Relaxed structures from a DFT study of N on Si's site at the coherent twin boundary on (111) in Si (Fd-3m)

They can include metastable forms, forms that only their symmetry keeps from distorting, and reference structures, such as a clean host or a free molecule. Many lattices were held, and may come from another functional. Learned potentials proposed many of the starting structures, and made any amorphous part.

A periodic cell with the fault and a point defect at one site (1 N and 287 Si atoms, charge +1), relaxed in r2SCAN:
288
Lattice="11.54 -6.6626 0 0 13.3252 0 0 0 37.7229" pbc="T T T"
Si 3.847 0.044 0.053
Si 1.962 3.309 0.053
Si 5.732 3.309 0.054
Si 9.611 -3.327 2.344
Si 0.005 0.003 2.343
Si 7.688 0.002 2.343
Si 11.533 0.003 2.344
Si 9.622 3.335 2.344
Si 3.846 6.657 2.343
Si 7.699 6.665 2.344
Si 1.924 9.987 2.344
Si 5.769 9.987 2.344
Si 3.846 0.041 2.444
Si 1.958 3.311 2.444
Si 5.734 3.311 2.445
Si 7.693 -4.442 3.129
Si 11.535 -4.438 3.125
Si 5.769 -1.117 3.125
Si 9.61 -1.107 3.125
Si 7.698 2.224 3.125
Si 1.917 5.555 3.125
Si 5.775 5.555 3.125
Si 9.622 5.556 3.125
Si 0 8.884 3.129
Si 3.846 8.876 3.125
Si 1.924 12.209 3.125
Si 3.846 2.221 3.46
Si 9.597 -1.101 5.474
Si 1.991 -1.039 5.464
Si 5.699 -1.04 5.464
Si 0.095 2.245 5.464
N 3.845 2.221 5.485
Si 7.595 2.245 5.464
Si 11.538 2.221 5.476
Si 1.949 5.456 5.464
Si 5.741 5.456 5.464
Si 9.633 5.562 5.474
Si 3.845 8.863 5.474
Si 7.692 8.883 5.476
Si 2.186 1.262 6.158
Si 5.506 1.262 6.158
Si 3.845 4.137 6.158
Si 9.673 -5.538 6.261
Si 7.651 -2.179 6.261
Si 11.526 -2.214 6.26
Si 9.558 1.125 6.261
Si 7.705 4.449 6.26
Si 1.938 7.716 6.261
Si 5.753 7.716 6.261
Si 0.04 11.147 6.261
Si 3.845 11.089 6.26
Si 1.992 1.151 8.544
Si 5.698 1.151 8.545
Si 3.845 4.36 8.544
Si 9.625 -5.544 8.604
Si 3.845 -2.221 8.609
Si 7.68 -2.217 8.604
Si 11.539 -2.221 8.609
Si 9.605 1.118 8.604
Si 7.692 4.441 8.608
Si 1.92 7.76 8.604
Si 5.77 7.76 8.604
Si 0.011 11.108 8.604
Si 0.036 0.021 9.333
Si 7.654 0.022 9.333
Si 3.845 6.618 9.333
Si 9.612 -3.323 9.394
Si 3.845 -0.002 9.408
Si 11.53 -0.002 9.393
Si 1.921 3.332 9.408
Si 5.77 3.332 9.408
Si 9.618 3.34 9.393
Si 7.701 6.66 9.394
Si 1.928 9.986 9.394
Si 5.763 9.986 9.393
Si 0.022 0.013 11.729
Si 7.67 0.013 11.729
Si 3.846 6.636 11.729
Si 9.612 -3.326 11.766
Si 3.846 0.001 11.779
Si 11.533 0 11.766
Si 1.924 3.331 11.779
Si 5.768 3.33 11.779
Si 9.62 3.336 11.766
Si 7.699 6.663 11.766
Si 1.926 9.988 11.766
Si 5.766 9.988 11.766
Si 9.629 -5.553 12.539
Si 7.686 -2.21 12.539
Si 9.603 1.11 12.539
Si 1.929 7.762 12.539
Si 5.763 7.762 12.539
Si 0.006 11.115 12.539
Si 11.536 -2.219 12.558
Si 1.925 1.112 12.563
Si 5.766 1.112 12.563
Si 3.846 4.438 12.563
Si 7.695 4.443 12.557
Si 3.846 11.101 12.558
Si 9.623 -5.554 14.899
Si 7.691 -2.215 14.899
Si 1.922 1.11 14.917
Si 5.77 1.11 14.917
Si 9.61 1.108 14.899
Si -0.001 4.442 14.913
Si 3.847 4.442 14.917
Si 7.694 4.442 14.913
Si 1.928 7.768 14.899
Si 5.765 7.768 14.899
Si 0.001 11.111 14.899
Si 3.847 11.103 14.913
Si 7.693 -4.442 15.676
Si 11.539 -4.441 15.698
Si 5.77 -1.112 15.698
Si 9.614 -1.11 15.693
Si 3.846 2.22 15.7
Si 7.694 2.221 15.698
Si 1.922 5.552 15.698
Si 5.771 5.552 15.698
Si 9.618 5.553 15.693
Si 0 8.883 15.676
Si 3.846 8.88 15.693
Si 1.923 12.213 15.698
Si 7.693 -4.442 18.04
Si 0 8.883 18.041
Si 5.77 -1.111 18.055
Si 9.615 -1.11 18.052
Si -0.001 2.221 18.055
Si 3.847 2.22 18.057
Si 7.694 2.22 18.055
Si 1.923 5.552 18.055
Si 5.771 5.553 18.055
Si 9.618 5.552 18.052
Si 3.847 8.882 18.052
Si 1.923 12.213 18.055
Si 9.614 -3.332 18.836
Si 0 0 18.841
Si 3.846 -0.001 18.841
Si 7.693 -0.001 18.841
Si 1.923 3.331 18.841
Si 5.771 3.331 18.841
Si 9.619 3.331 18.837
Si -0.001 6.664 18.836
Si 3.847 6.662 18.841
Si 7.695 6.664 18.836
Si 1.922 9.991 18.837
Si 5.771 9.992 18.836
Si 5.771 -3.333 21.196
Si 9.616 -3.332 21.196
Si 0 -0.001 21.199
Si 3.847 -0.001 21.199
Si 7.694 -0.001 21.199
Si 1.923 3.331 21.199
Si 5.771 3.331 21.199
Si 9.618 3.331 21.196
Si 0 6.663 21.196
Si 3.847 6.662 21.199
Si 7.694 6.663 21.196
Si 1.923 9.992 21.196
Si 9.617 -5.552 21.985
Si 7.693 -2.222 21.985
Si 1.923 1.11 21.985
Si 5.77 1.11 21.985
Si 9.617 1.11 21.985
Si -0.001 4.442 21.983
Si 3.847 4.441 21.985
Si 7.695 4.442 21.983
Si 1.923 7.772 21.985
Si 5.771 7.772 21.985
Si 0.001 11.103 21.985
Si 3.847 11.102 21.983
Si 9.617 -5.552 24.343
Si 3.847 -2.222 24.343
Si 7.694 -2.222 24.343
Si 1.924 1.11 24.344
Si 5.771 1.11 24.344
Si 9.617 1.11 24.343
Si 0 4.441 24.343
Si 3.847 4.441 24.344
Si 7.694 4.442 24.343
Si 1.924 7.773 24.343
Si 5.771 7.773 24.343
Si 0.001 11.103 24.343
Si 7.694 -4.442 25.13
Si 1.923 -1.111 25.129
Si 5.771 -1.111 25.129
Si 9.617 -1.111 25.129
Si 0 2.22 25.13
Si 3.847 2.22 25.129
Si 7.694 2.22 25.129
Si 1.924 5.552 25.129
Si 5.77 5.552 25.129
Si 9.617 5.552 25.129
Si 0 8.883 25.13
Si 3.847 8.882 25.129
Si 7.694 -4.442 27.487
Si 1.923 -1.11 27.486
Si 5.772 -1.111 27.486
Si 9.618 -1.111 27.486
Si 0.001 2.219 27.487
Si 3.847 2.221 27.485
Si 7.694 2.22 27.486
Si 1.925 5.552 27.486
Si 5.77 5.552 27.486
Si 9.617 5.552 27.486
Si 0.001 8.883 27.487
Si 3.847 8.883 27.486
Si 5.77 -3.331 28.275
Si 9.618 -3.332 28.275
Si 3.847 -0.001 28.274
Si 7.695 -0.001 28.279
Si 1.924 3.331 28.274
Si 5.771 3.331 28.274
Si 9.617 3.331 28.275
Si 0.001 6.662 28.275
Si 3.847 6.663 28.279
Si 7.694 6.662 28.275
Si 1.924 9.994 28.275
Si -0.001 13.324 28.279
Si 3.847 0 30.65
Si 1.924 3.331 30.65
Si 5.77 3.331 30.65
Si 5.77 -3.33 30.652
Si 9.619 -3.332 30.652
Si 7.697 -0.002 30.658
Si 9.616 3.33 30.652
Si 0.002 6.661 30.652
Si 3.847 6.666 30.658
Si 7.692 6.661 30.652
Si 11.537 6.66 30.658
Si 1.924 9.995 30.652
Si 7.694 -4.442 31.438
Si 1.925 -1.109 31.442
Si 5.77 -1.11 31.442
Si 9.624 -1.114 31.448
Si 0.002 2.221 31.442
Si 3.847 2.221 31.437
Si 7.692 2.221 31.442
Si 9.611 5.548 31.448
Si 1.924 5.551 31.442
Si 5.77 5.55 31.443
Si 0.001 8.883 31.438
Si 3.847 8.89 31.448
Si 7.694 -4.442 33.792
Si 1.924 -1.108 33.799
Si 5.77 -1.108 33.799
Si 9.628 -1.117 33.807
Si 0.003 2.219 33.799
Si 3.847 2.221 33.792
Si 7.691 2.22 33.799
Si 9.606 5.546 33.808
Si 1.926 5.55 33.799
Si 5.768 5.55 33.799
Si 0 8.883 33.792
Si 3.847 8.896 33.807
Si 3.847 -2.203 34.604
Si 7.696 -2.221 34.577
Si 1.928 1.112 34.583
Si 5.767 1.112 34.583
Si 9.618 1.109 34.577
Si 0.016 4.433 34.604
Si 3.847 4.437 34.583
Si 7.679 4.433 34.605
Si 1.925 7.774 34.577
Si 5.77 7.774 34.577
Si 9.616 7.772 34.577
Si -0.001 11.104 34.577
Si 7.696 -2.221 36.93
Si 1.927 1.112 36.943
Si 5.767 1.112 36.943
Si 9.618 1.108 36.931
Si 3.847 4.438 36.944
Si 11.538 4.442 36.931
Si 1.925 7.775 36.93
Si 5.769 7.775 36.931
Si 9.616 7.771 36.931
Si 3.847 -2.193 36.973
Si 0.024 4.428 36.973
Si 7.669 4.428 36.974
Si 5.772 -3.329 37.717
Si 9.619 -3.334 37.717
Si 0 0 37.714
Si 7.694 0 37.714
Si 9.615 3.329 37.717
Si 0.003 6.662 37.717
Si 3.847 6.662 37.714
Si 7.691 6.662 37.717
Si 1.922 9.996 37.717

A periodic cell with the fault and a point defect at one site (1 N and 287 Si atoms, charge +1), relaxed in r2SCAN:
288
Lattice="11.54 -6.6626 0 0 13.3252 0 0 0 37.7229" pbc="T T T"
Si 5.773 -3.319 -0.001
Si 9.626 -3.337 -0.001
Si 9.609 3.325 -0.001
Si 0.012 6.659 -0.001
Si 7.684 6.659 -0.001
Si 1.923 10.005 -0.001
Si 3.848 0.082 0.059
Si 1.995 3.291 0.059
Si 5.7 3.291 0.059
Si 5.754 -3.275 2.344
Si 9.674 -3.344 2.344
Si 7.706 -0.007 2.342
Si 9.56 3.318 2.344
Si 0.041 6.62 2.344
Si 7.654 6.62 2.344
Si 3.848 6.677 2.342
Si 11.528 6.655 2.342
Si 1.941 10.05 2.344
Si 3.847 0.304 2.448
Si 2.187 3.18 2.448
Si 5.507 3.179 2.449
Si 7.694 -4.442 3.13
Si 9.634 -1.119 3.131
Si 1.951 -1.015 3.141
Si 5.744 -1.015 3.141
Si 0.096 2.197 3.141
N 3.849 2.221 3.125
Si 7.598 2.197 3.141
Si 1.993 5.482 3.141
Si 5.702 5.481 3.141
Si 9.601 5.543 3.132
Si 0.001 8.884 3.13
Si 3.848 8.902 3.131
Si 3.847 2.221 5.146
Si 7.694 -4.442 5.476
Si 11.535 -4.445 5.48
Si 5.777 -1.113 5.48
Si 9.623 -1.114 5.481
Si 7.699 2.217 5.48
Si 9.612 5.549 5.481
Si 1.925 5.559 5.48
Si 5.77 5.559 5.48
Si 0.001 8.883 5.476
Si 3.847 8.89 5.48
Si 1.918 12.212 5.48
Si 1.958 1.13 6.161
Si 5.736 1.131 6.161
Si 3.848 4.402 6.161
Si 3.848 -2.215 6.26
Si 7.7 -2.223 6.261
Si 9.623 1.107 6.26
Si 0.006 4.439 6.261
Si 7.689 4.439 6.26
Si 11.535 4.439 6.261
Si 1.925 7.78 6.261
Si 5.77 7.78 6.26
Si 9.613 7.77 6.261
Si 1.962 1.132 8.549
Si 5.732 1.132 8.55
Si 3.847 4.398 8.55
Si 9.619 -5.55 8.609
Si 3.847 -2.22 8.61
Si 7.691 -2.221 8.609
Si 9.616 1.113 8.609
Si 0.001 4.441 8.61
Si 7.693 4.441 8.61
Si 1.922 7.77 8.609
Si 5.772 7.771 8.608
Si 0.003 11.104 8.609
Si 9.617 -3.328 9.398
Si 0.025 0.014 9.355
Si 3.847 0.004 9.385
Si 7.67 0.014 9.355
Si 11.538 -0.001 9.397
Si 1.927 3.329 9.385
Si 5.767 3.329 9.385
Si 9.617 3.334 9.397
Si 3.848 6.635 9.355
Si 7.697 6.661 9.397
Si 1.927 9.992 9.397
Si 5.768 9.992 9.397
Si 0.013 0.007 11.744
Si 7.681 0.008 11.743
Si 3.847 6.647 11.743
Si 9.616 -3.329 11.77
Si 3.847 0.004 11.763
Si 11.538 0 11.77
Si 1.928 3.329 11.763
Si 5.767 3.329 11.763
Si 9.618 3.333 11.77
Si 7.696 6.662 11.77
Si 1.925 9.992 11.77
Si 5.769 9.992 11.77
Si 9.625 -5.554 12.548
Si 7.691 -2.214 12.548
Si 9.61 1.109 12.547
Si 1.929 7.767 12.547
Si 5.766 7.767 12.548
Si 0.003 11.111 12.548
Si 3.847 -2.218 12.554
Si 1.926 1.112 12.555
Si 5.768 1.112 12.555
Si 0.003 4.44 12.554
Si 3.847 4.439 12.555
Si 7.692 4.441 12.554
Si 9.621 -5.554 14.906
Si 3.847 -2.219 14.911
Si 7.693 -2.217 14.905
Si 1.924 1.11 14.912
Si 5.77 1.111 14.912
Si 9.613 1.109 14.905
Si 0.002 4.441 14.911
Si 3.847 4.441 14.912
Si 7.692 4.44 14.911
Si 1.927 7.77 14.905
Si 5.767 7.771 14.905
Si 0.001 11.108 14.905
Si 7.694 -4.442 15.685
Si 1.924 -1.11 15.697
Si 5.77 -1.11 15.697
Si 9.617 -1.111 15.695
Si 0.001 2.22 15.697
Si 3.847 2.221 15.698
Si 7.693 2.22 15.697
Si 1.924 5.552 15.697
Si 5.77 5.552 15.697
Si 9.616 5.552 15.695
Si 0 8.883 15.685
Si 3.847 8.884 15.694
Si 7.693 -4.442 18.047
Si 0 8.883 18.047
Si 1.923 -1.111 18.055
Si 5.77 -1.11 18.055
Si 9.616 -1.111 18.053
Si 0 2.221 18.055
Si 3.846 2.221 18.056
Si 7.693 2.22 18.055
Si 1.924 5.552 18.055
Si 5.77 5.552 18.055
Si 9.616 5.552 18.053
Si 3.846 8.883 18.053
Si 5.77 -3.332 18.839
Si 9.616 -3.332 18.839
Si -0.001 0 18.841
Si 3.846 0 18.842
Si 7.693 0 18.841
Si 1.923 3.331 18.842
Si 5.77 3.331 18.841
Si 9.617 3.331 18.839
Si 0 6.663 18.839
Si 3.846 6.663 18.841
Si 7.693 6.663 18.839
Si 1.922 9.993 18.839
Si 5.77 -3.332 21.198
Si 9.616 -3.331 21.198
Si -0.001 0 21.2
Si 3.846 0 21.2
Si 7.693 0 21.199
Si 1.923 3.332 21.2
Si 5.77 3.332 21.2
Si 9.617 3.331 21.198
Si -0.001 6.663 21.198
Si 3.846 6.663 21.199
Si 7.693 6.663 21.198
Si 1.922 9.994 21.198
Si 9.616 -5.552 21.986
Si 3.846 -2.221 21.986
Si 7.693 -2.221 21.986
Si 1.923 1.11 21.986
Si 5.77 1.11 21.986
Si 9.616 1.111 21.985
Si -0.001 4.442 21.986
Si 3.846 4.442 21.986
Si 7.693 4.442 21.986
Si 1.923 7.773 21.986
Si 5.77 7.773 21.986
Si 0 11.104 21.986
Si 9.615 -5.552 24.344
Si 3.845 -2.221 24.345
Si 7.693 -2.221 24.344
Si 1.922 1.11 24.345
Si 5.769 1.11 24.345
Si 9.616 1.11 24.344
Si -0.001 4.441 24.346
Si 3.845 4.442 24.345
Si 7.692 4.442 24.345
Si 11.539 4.441 24.344
Si 1.922 7.773 24.344
Si 5.769 7.773 24.344
Si 7.692 -4.442 25.131
Si 11.538 -4.443 25.131
Si 5.77 -1.111 25.131
Si 9.615 -1.111 25.13
Si 3.846 2.221 25.13
Si 7.692 2.22 25.131
Si 11.539 2.22 25.13
Si 1.923 5.553 25.131
Si 5.768 5.553 25.131
Si 9.616 5.552 25.13
Si 3.846 8.883 25.13
Si 1.921 12.215 25.131
Si 11.538 -4.444 27.489
Si 5.77 -1.111 27.488
Si 9.615 -1.111 27.487
Si 3.845 2.22 27.486
Si 7.693 2.219 27.488
Si 11.538 2.22 27.487
Si 1.923 5.553 27.488
Si 5.767 5.553 27.488
Si 9.616 5.552 27.487
Si 3.845 8.883 27.486
Si 7.692 8.883 27.487
Si 1.92 12.214 27.489
Si 9.615 -3.332 28.276
Si 3.845 -0.001 28.274
Si 7.694 -0.002 28.283
Si 11.538 -0.001 28.276
Si 1.921 3.331 28.274
Si 5.769 3.331 28.274
Si 9.615 3.331 28.276
Si 3.845 6.665 28.283
Si 7.692 6.661 28.276
Si 11.536 6.661 28.283
Si 1.922 9.993 28.276
Si 5.768 9.993 28.275
Si 5.769 -3.332 30.652
Si 9.616 -3.333 30.652
Si 3.845 -0.002 30.65
Si 7.698 -0.004 30.663
Si 1.921 3.331 30.65
Si 5.77 3.331 30.65
Si 9.615 3.33 30.652
Si -0.001 6.661 30.652
Si 3.845 6.668 30.664
Si 7.692 6.661 30.652
Si 11.533 6.658 30.664
Si 1.922 9.994 30.652
Si 11.538 -4.442 31.442
Si 5.769 -1.113 31.442
Si 3.846 2.22 31.433
Si 7.693 2.221 31.442
Si 11.539 2.22 31.439
Si 1.921 5.552 31.442
Si 5.77 5.551 31.442
Si 7.692 8.883 31.439
Si 1.923 12.213 31.442
Si 9.625 -1.117 31.455
Si 9.605 5.546 31.455
Si 3.846 8.894 31.455
Si 7.693 -4.442 33.793
Si 11.538 -4.444 33.798
Si 5.772 -1.111 33.797
Si 9.635 -1.121 33.817
Si 3.847 2.22 33.785
Si 7.694 2.219 33.797
Si 9.598 5.541 33.818
Si 1.924 5.554 33.798
Si 5.769 5.554 33.797
Si 0 8.883 33.793
Si 3.847 8.904 33.817
Si 1.921 12.214 33.797
Si 3.847 -2.191 34.618
Si 7.699 -2.222 34.58
Si 1.924 1.11 34.568
Si 5.769 1.11 34.568
Si 9.62 1.106 34.581
Si 0.026 4.426 34.618
Si 3.847 4.441 34.568
Si 7.667 4.426 34.618
Si 11.535 4.44 34.58
Si 1.925 7.778 34.58
Si 5.769 7.778 34.58
Si 9.612 7.769 34.581
Si 7.701 -2.22 36.934
Si 1.922 1.11 36.921
Si 5.772 1.11 36.921
Si 9.621 1.104 36.934
Si 3.847 4.443 36.921
Si 11.534 4.442 36.934
Si 1.928 7.779 36.934
Si 5.767 7.78 36.934
Si 9.614 7.767 36.934
Si 3.848 -2.178 36.995
Si 0.038 4.421 36.995
Si 7.658 4.421 36.995
Si 0 0 37.714
Si 7.695 0 37.714
Si 3.848 6.663 37.714

A periodic cell with the fault and a point defect at one site (1 N and 287 Si atoms, charge +1), relaxed in r2SCAN:
288
Lattice="11.54 -6.6626 0 0 13.3252 0 0 0 37.7229" pbc="T T T"
Si 9.686 -3.402 0.001
Si 3.751 -0.024 0.001
Si 1.854 3.26 0.001
Si 9.644 3.427 0.001
Si 7.79 6.638 0.001
Si 1.896 10.089 0.001
Si 0 0 2.005
Si 5.776 -3.335 2.34
Si 9.617 -3.325 2.34
Si 3.852 -0.004 2.34
Si 7.693 0 2.335
Si 1.923 3.337 2.34
Si 5.764 3.328 2.34
Si 9.611 3.328 2.339
Si 0 6.67 2.34
Si 3.847 6.662 2.335
Si 7.688 6.659 2.339
Si 1.929 9.991 2.34
Si 1.888 -1.09 3.02
Si 0 2.18 3.02
Si 9.652 5.572 3.02
Si 7.699 -4.445 3.122
Si 5.775 -1.114 3.12
Si 9.618 -1.104 3.12
Si 3.841 2.218 3.122
Si 7.687 2.218 3.12
Si 5.765 5.548 3.12
Si 1.922 5.559 3.12
Si 0 8.89 3.122
Si 3.853 8.881 3.12
Si 1.885 -1.088 5.411
Si 0 2.177 5.411
Si 9.655 5.574 5.411
Si 7.694 -4.442 5.473
Si 5.768 -1.108 5.47
Si 9.615 -1.113 5.47
Si 3.846 2.221 5.473
Si 7.696 2.221 5.47
Si 1.925 5.55 5.47
Si 5.772 5.555 5.47
Si 0 8.884 5.473
Si 3.844 8.884 5.47
Si 9.62 -5.554 6.242
Si 3.823 -2.207 6.213
Si 1.92 1.109 6.243
Si 0 4.415 6.213
Si 7.717 4.456 6.213
Si 0 11.109 6.242
Si 7.691 -2.221 6.255
Si 5.771 1.113 6.255
Si 9.618 1.109 6.256
Si 3.849 4.442 6.256
Si 1.922 7.771 6.256
Si 5.769 7.776 6.255
Si 9.62 -5.554 8.6
Si 3.831 -2.211 8.58
Si 7.692 -2.22 8.607
Si 1.919 1.109 8.6
Si 5.771 1.112 8.607
Si 9.617 1.109 8.607
Si 0 4.424 8.58
Si 3.848 4.442 8.607
Si 7.709 4.451 8.58
Si 1.923 7.772 8.607
Si 5.769 7.775 8.607
Si 0 11.109 8.6
Si 5.759 -3.325 9.38
Si 9.617 -3.334 9.389
Si 0 0.001 9.396
Si 3.844 0.002 9.389
Si 7.693 0 9.396
Si 1.923 3.329 9.389
Si 5.781 3.338 9.38
Si 9.619 3.333 9.389
Si 0 6.651 9.38
Si 3.847 6.663 9.396
Si 7.696 6.665 9.389
Si 1.921 9.996 9.389
Si 5.765 -3.328 11.761
Si 9.618 -3.332 11.766
Si 0 0.001 11.772
Si 3.845 0.001 11.767
Si 7.694 0.001 11.771
Si 1.923 3.331 11.767
Si 5.776 3.335 11.761
Si 9.618 3.333 11.767
Si 0 6.657 11.761
Si 3.847 6.663 11.771
Si 7.695 6.663 11.767
Si 1.923 9.996 11.767
Si 9.617 -5.551 12.559
Si 3.845 -2.219 12.558
Si 7.692 -2.222 12.554
Si 1.924 1.111 12.559
Si 5.77 1.113 12.554
Si 9.619 1.11 12.554
Si 0 4.44 12.558
Si 3.849 4.441 12.554
Si 7.695 4.443 12.558
Si 1.921 7.773 12.554
Si 5.771 7.776 12.554
Si 0 11.105 12.559
Si 9.617 -5.551 14.915
Si 3.847 -2.22 14.914
Si 7.693 -2.221 14.912
Si 1.924 1.111 14.915
Si 5.77 1.113 14.912
Si 9.619 1.111 14.912
Si 0 4.442 14.914
Si 3.848 4.441 14.912
Si 7.694 4.443 14.914
Si 1.922 7.774 14.912
Si 5.771 7.775 14.912
Si 0 11.105 14.915
Si 7.694 -4.441 15.701
Si 1.924 -1.11 15.701
Si 5.77 -1.109 15.699
Si 9.616 -1.11 15.699
Si 0 2.222 15.701
Si 3.847 2.222 15.701
Si 7.694 2.221 15.698
Si 1.924 5.553 15.698
Si 5.77 5.554 15.699
Si 9.617 5.553 15.701
Si 0 8.884 15.701
Si 3.846 8.884 15.699
Si 7.694 -4.441 18.059
Si 1.924 -1.11 18.06
Si 5.771 -1.11 18.058
Si 9.617 -1.11 18.058
Si 0.001 2.222 18.06
Si 3.847 2.221 18.059
Si 7.694 2.221 18.058
Si 1.924 5.553 18.058
Si 5.77 5.553 18.058
Si 9.617 5.553 18.06
Si 0.001 8.884 18.059
Si 3.847 8.884 18.058
Si 5.771 -3.331 18.845
Si 9.617 -3.331 18.846
Si 0 0 18.845
Si 3.848 0 18.846
Si 7.694 0 18.845
Si 1.924 3.332 18.846
Si 5.77 3.332 18.845
Si 9.617 3.331 18.846
Si 0 6.663 18.845
Si 3.847 6.663 18.845
Si 7.693 6.663 18.846
Si 1.924 9.994 18.846
Si 5.771 -3.331 21.205
Si 9.617 -3.33 21.205
Si 0.001 0.001 21.204
Si 3.848 0 21.205
Si 7.694 0 21.204
Si 1.924 3.332 21.205
Si 5.77 3.331 21.205
Si 9.617 3.331 21.205
Si 0.001 6.664 21.205
Si 3.847 6.663 21.204
Si 7.694 6.663 21.205
Si 1.924 9.994 21.205
Si 9.617 -5.552 21.99
Si 3.848 -2.221 21.991
Si 7.694 -2.22 21.992
Si 1.924 1.111 21.99
Si 5.771 1.11 21.992
Si 9.616 1.111 21.992
Si 0 4.443 21.991
Si 3.847 4.443 21.992
Si 7.693 4.442 21.991
Si 1.925 7.773 21.992
Si 5.77 7.773 21.992
Si 0 11.105 21.99
Si 9.617 -5.552 24.349
Si 3.848 -2.221 24.349
Si 1.924 1.111 24.349
Si 0.001 4.443 24.349
Si 7.693 4.441 24.349
Si 0.001 11.105 24.349
Si 7.695 -2.22 24.352
Si 5.771 1.109 24.352
Si 9.616 1.112 24.352
Si 3.846 4.443 24.352
Si 1.926 7.774 24.352
Si 5.771 7.771 24.352
Si 7.694 -4.442 25.134
Si 1.925 -1.111 25.134
Si 5.771 -1.113 25.139
Si 9.619 -1.109 25.139
Si 0 2.222 25.134
Si 3.847 2.221 25.134
Si 7.691 2.222 25.139
Si 5.77 5.55 25.139
Si 1.922 5.553 25.139
Si 9.616 5.552 25.134
Si 0 8.884 25.134
Si 3.849 8.885 25.139
Si 7.695 -4.442 27.49
Si 1.925 -1.111 27.49
Si 5.771 -1.115 27.497
Si 9.621 -1.108 27.497
Si 0 2.223 27.49
Si 3.846 2.22 27.49
Si 7.69 2.222 27.497
Si 5.77 5.548 27.497
Si 1.921 5.555 27.497
Si 9.616 5.551 27.49
Si 0.001 8.885 27.49
Si 3.851 8.885 27.497
Si 5.778 -3.336 28.294
Si 9.616 -3.331 28.281
Si 0 0 28.271
Si 3.847 0.001 28.28
Si 7.694 0 28.28
Si 1.924 3.331 28.28
Si 5.762 3.327 28.294
Si 9.617 3.331 28.28
Si 0 6.672 28.294
Si 3.847 6.663 28.28
Si 7.693 6.663 28.28
Si 1.924 9.993 28.28
Si 0 0 30.644
Si 5.789 -3.342 30.677
Si 9.619 -3.33 30.657
Si 3.848 -0.003 30.656
Si 7.693 0 30.654
Si 1.921 3.333 30.656
Si 5.751 3.32 30.677
Si 9.614 3.332 30.656
Si 0 6.684 30.677
Si 3.847 6.662 30.654
Si 7.692 6.66 30.656
Si 1.926 9.994 30.657
Si 1.922 -1.11 31.432
Si 5.774 -1.115 31.444
Si 9.619 -1.105 31.444
Si 0 2.219 31.432
Si 7.688 2.22 31.444
Si 5.767 5.548 31.444
Si 1.922 5.557 31.444
Si 9.618 5.553 31.432
Si 3.852 8.882 31.444
Si 7.72 -4.457 31.479
Si 3.82 2.205 31.479
Si 0 8.914 31.479
Si 1.925 -1.111 33.782
Si 5.774 -1.118 33.795
Si 9.621 -1.104 33.795
Si 0 2.222 33.782
Si 7.686 2.221 33.795
Si 5.767 5.545 33.795
Si 1.919 5.558 33.795
Si 9.615 5.551 33.782
Si 3.855 8.884 33.795
Si 7.73 -4.463 33.854
Si 3.81 2.2 33.854
Si 0 8.926 33.854
Si 9.687 -5.593 34.642
Si 3.847 -2.221 34.575
Si 7.705 -2.226 34.581
Si 1.853 1.07 34.642
Si 5.761 1.103 34.581
Si 9.616 1.122 34.581
Si 0 4.442 34.575
Si 3.836 4.437 34.581
Si 7.693 4.441 34.575
Si 1.925 7.785 34.581
Si 5.78 7.766 34.581
Si 0 11.186 34.642
Si 7.733 -2.264 36.926
Si 3.86 -2.229 36.926
Si 5.712 1.097 36.926
Si 9.633 1.167 36.926
Si 3.806 4.399 36.926
Si 7.68 4.434 36.926
Si 0 4.457 36.926
Si 1.906 7.829 36.926
Si 5.827 7.759 36.926
Si 9.88 -5.705 37.03
Si 1.659 0.957 37.03
Si 0 11.409 37.031
Si 5.787 -3.341 37.714
N 0 -0.001 37.707
Si 7.693 0 37.711
Si 5.753 3.321 37.714
Si 0 6.683 37.714
Si 3.847 6.662 37.711
